Relaxed structures from a DFT study of these cases:
- MoO2Cl2 adsorbed on a full inhibitor layer of dichlorodimethylsilane (bound by SiMe2Cl2 + H* → SiC2H6Cl* + HCl; 2.6 per nm²) on amorphous Si3N4 with 4.3 NH2 and 4.3 NH per nm²
- the reaction N-H* + MoO2Cl2 → N-MoO2Cl* + HCl at a full inhibitor layer of dichlorodimethylsilane (bound by SiMe2Cl2 + H* → SiC2H6Cl* + HCl; 2.6 per nm²) on amorphous Si3N4 with 4.3 NH2 and 4.3 NH per nm²
- the reaction N-[C2H6ClSi]* + MoO2Cl2 → N-MoOCl2(O[C2H6ClSi])* at a full inhibitor layer of dichlorodimethylsilane (bound by SiMe2Cl2 + H* → SiC2H6Cl* + HCl; 2.6 per nm²) on amorphous Si3N4 with 4.3 NH2 and 4.3 NH per nm²
- MoO2Cl2 adsorbed on a full inhibitor layer of dichlorodimethylsilane (bound by SiMe2Cl2 + H* → SiC2H6Cl* + HCl; 2.6 per nm²), less one molecule per cell, on amorphous Si3N4 with 4.3 NH2 and 4.3 NH per nm²
- the reaction N-H* + MoO2Cl2 → N-MoO2Cl* + HCl at a full inhibitor layer of dichlorodimethylsilane (bound by SiMe2Cl2 + H* → SiC2H6Cl* + HCl; 2.6 per nm²), less one molecule per cell, on amorphous Si3N4 with 4.3 NH2 and 4.3 NH per nm²
- the reaction N-[C2H6ClSi]* + MoO2Cl2 → N-MoOCl2(O[C2H6ClSi])* at a full inhibitor layer of dichlorodimethylsilane (bound by SiMe2Cl2 + H* → SiC2H6Cl* + HCl; 2.6 per nm²), less one molecule per cell, on amorphous Si3N4 with 4.3 NH2 and 4.3 NH per nm²

They can include metastable forms and reference structures, such as a clean host or a free molecule. Learned potentials proposed many of the starting structures, and made any amorphous part.

A slab (C4Cl4H38MoN46O2Si33), relaxed in r2SCAN+rVV10 with the first 39 atoms held:
128
Lattice="10.7284 0 0 0.5929 10.8538 0 0 0 27.5" pbc="T T F"
H 2.188 4.547 6
H 5.754 2.33 6.18
H 10.494 4.261 6.169
H 3.997 7.335 6.398
H 6.981 8.052 6.417
H 3.483 2.948 6.589
H 6.258 10.457 6.727
H 5.228 4.859 6.786
Si 1.007 4.577 6.898
H 1.956 8.568 7.009
H 10.335 1.802 7.178
N 3.734 6.919 7.282
Si 5.192 1.868 7.478
N 3.711 2.662 7.536
N 8.811 6.255 7.483
H 2.967 10.382 7.474
N 5.474 0.144 7.553
H 8.732 0.884 7.605
H 11.187 8.916 7.608
N 0.959 6.191 7.706
Si 7.428 7.49 7.714
N 8.138 0.096 7.828
Si 4.791 5.75 7.882
Si 2.231 7.385 7.867
N 10.335 8.554 8.019
N 1.193 3.546 8.275
Si 10.277 6.88 8.401
N 3.258 10.443 8.433
Si 10.619 2.415 8.501
N 6.178 6.616 8.522
Si 6.697 0.455 8.707
N 6.376 2.136 8.839
Si 2.889 3.427 8.774
Si 9.291 9.658 8.783
Si 8.696 4.95 8.914
N 7.897 8.588 8.904
N 9.094 3.269 8.985
N 3.942 4.813 9.137
N 2.371 7.853 9.543
Si 2.255 0.79 9.617
N 0.535 1.128 9.55
Si 3.491 9.255 9.622
Si 7.497 3.03 9.841
N 9.788 5.986 9.795
N 7.276 4.744 9.889
N 3.072 2.252 9.992
N 4.988 8.634 9.992
Si 6.645 8.924 10.04
Si 6.43 6.202 10.219
N 7.106 10.534 10.345
N 9.646 10.508 10.319
Si 3.925 5.089 10.825
N 3.408 10.541 10.816
Si 10.514 0.289 10.896
Si 1.974 7.05 11.102
N 7.013 7.609 11.132
N 5.012 6.283 11.228
N 2.304 5.339 11.298
N 7.797 2.463 11.453
Si 10.005 5.751 11.457
Si 8.424 10.329 11.516
Si 3.653 2.455 11.616
N 4.652 3.782 11.569
Si 4.741 7.942 11.607
N 0.942 9.684 11.618
N 10.503 4.127 11.798
N 0.388 7.048 11.785
N 3.049 7.996 12.11
N 4.75 1.277 12.225
N 10.501 1.369 12.257
Si 9.441 2.774 12.282
Si 4.398 10.723 12.26
H 5.16 3.957 12.434
Si 1.418 4.252 12.401
Si 10.629 8.562 12.403
N 8.968 8.852 12.392
Si 6.467 1.777 12.542
N 8.68 6.014 12.513
N 2.225 2.719 12.571
Si 7.892 7.509 12.599
N 5.249 9.283 12.597
Si 2.211 9.399 12.733
N 7.369 0.37 12.881
Si 1.285 1.414 13.262
H 8.612 5.377 13.301
N 2.946 10.845 13.296
H 5.782 9.158 13.449
H 4.9 5.328 13.73
N 6.216 2.894 13.799
H 8.038 10.787 13.787
N 9.075 3.183 13.915
N 0.969 8.755 13.884
N 1.243 4.807 14.021
N 7.082 7.683 14.12
H 6.994 3.416 14.182
H 0.709 5.647 14.211
H 3.899 6.719 14.184
H 9.808 3.729 14.355
H 8.809 2.426 14.533
H 5.49 2.722 14.477
C 4.637 5.999 14.544
H 2.071 4.823 14.602
H 7.689 8.297 14.667
N 0.866 1.617 14.905
H 0.663 2.552 15.229
H 4.177 5.409 15.34
Si 6.136 6.795 15.269
H 1.499 1.151 15.541
Mo 1.063 8.759 15.727
Cl 9.786 7.334 15.822
O 2.554 9.522 15.941
Cl 7.198 5.183 16.091
Cl 7.245 0.005 16.191
H 5.13 8.762 16.349
O 10.727 10.047 16.55
Cl 2.016 6.844 16.681
C 5.738 7.917 16.683
H 9.612 2.145 17.088
H 6.645 8.303 17.149
H 5.164 7.374 17.436
Si 9.503 10.677 17.434
C 9.371 1.531 17.958
H 8.86 8.524 18.401
H 8.554 2.011 18.499
H 10.249 1.506 18.608
C 9.057 9.52 18.801
H 8.17 9.867 19.335
H 9.88 9.442 19.516
